Relaxed surfaces of Si2NaN3 (Cmc21)

Miller indices refer to the conventional cell with roughly a = 9.4 Å, b = 5.5 Å, c = 4.9 Å. A slab's termination, or an adsorbate's site, needn't be the most stable one. Unless it was free, the lattice is the bulk crystal's, which may come from another functional.

A (110) slab (18 N, 6 Na and 12 Si atoms), relaxed in r2SCAN:
36
Lattice="4.8748 0 0 0 5.4655 0 0 0 27.5847" pbc="T T F"
Na 2.275 1.039 7.15
N 1.677 4.07 7.443
N 4.527 0.636 7.922
Si 0.177 4.55 7.903
N 4.109 3.334 8.639
Si 2.39 3.636 8.932
Si 4.843 1.8 9.102
N 1.674 2.068 9.433
N 2.179 4.762 10.184
Si 2.397 0.919 10.557
N 4.099 1.406 10.661
Na 4.666 4.489 10.789
N 1.655 1.222 12.136
Si 4.837 1.682 12.242
Na 2.262 3.57 12.241
N 4.63 3.26 12.761
N 4.085 0.503 13.325
Si 2.395 0.849 13.689
Si 4.832 4.476 13.896
N 1.648 4.821 14.26
N 2.193 2.065 14.824
Na 4.699 1.755 15.344
Si 2.399 3.643 15.343
N 4.092 4.103 15.448
Na 2.229 0.835 16.795
N 1.662 3.919 16.924
Si 4.834 4.405 17.028
N 4.617 0.563 17.401
N 4.111 3.256 18.151
Si 2.406 3.524 18.482
Si 4.828 1.689 18.652
N 1.672 1.99 18.946
Si 2.614 0.775 19.681
N 2.09 4.689 19.663
N 4.115 1.254 20.142
Na 4.713 4.285 20.435

A (010) slab (24 N, 8 Na and 16 Si atoms), relaxed in r2SCAN:
48
Lattice="4.8748 0 0 0 9.453 0 0 0 24.4221" pbc="T T F"
Na 4.861 0 6.744
N 4.08 2.096 7.39
N 4.08 7.357 7.39
Na 2.383 4.727 7.501
N 2.106 0 7.712
Si 2.637 1.551 7.92
Si 2.637 7.902 7.92
N 4.711 4.727 8.247
Si 4.814 3.098 8.581
Si 4.814 6.355 8.581
N 1.641 2.621 8.794
N 1.641 6.832 8.794
N 4.058 2.667 10.155
N 4.058 6.786 10.155
Si 2.378 3.124 10.348
Si 2.378 6.329 10.348
Na 2.152 0 10.432
N 2.156 4.727 10.736
N 4.555 0 10.985
Na 4.687 4.727 11.274
Si 4.784 1.609 11.354
Si 4.784 7.844 11.354
N 1.608 2.075 11.525
N 1.608 7.378 11.525
N 4.045 2.075 12.897
N 4.045 7.378 12.897
Si 2.347 1.609 13.069
Na 2.249 4.727 13.148
Si 2.347 7.844 13.069
N 2.117 0 13.437
N 4.593 4.727 13.687
Na 4.59 0 13.99
Si 4.815 3.124 14.074
Si 4.815 6.329 14.074
N 1.621 2.667 14.267
N 1.621 6.786 14.267
N 4.078 2.621 15.628
N 4.078 6.832 15.628
Si 2.376 3.098 15.841
Si 2.376 6.355 15.841
N 2.274 4.727 16.175
Si 0.2 1.551 16.503
Si 0.2 7.902 16.503
N 4.543 0 16.71
Na 4.821 4.727 16.921
N 1.643 2.096 17.032
N 1.643 7.357 17.032
Na 2.424 0 17.679
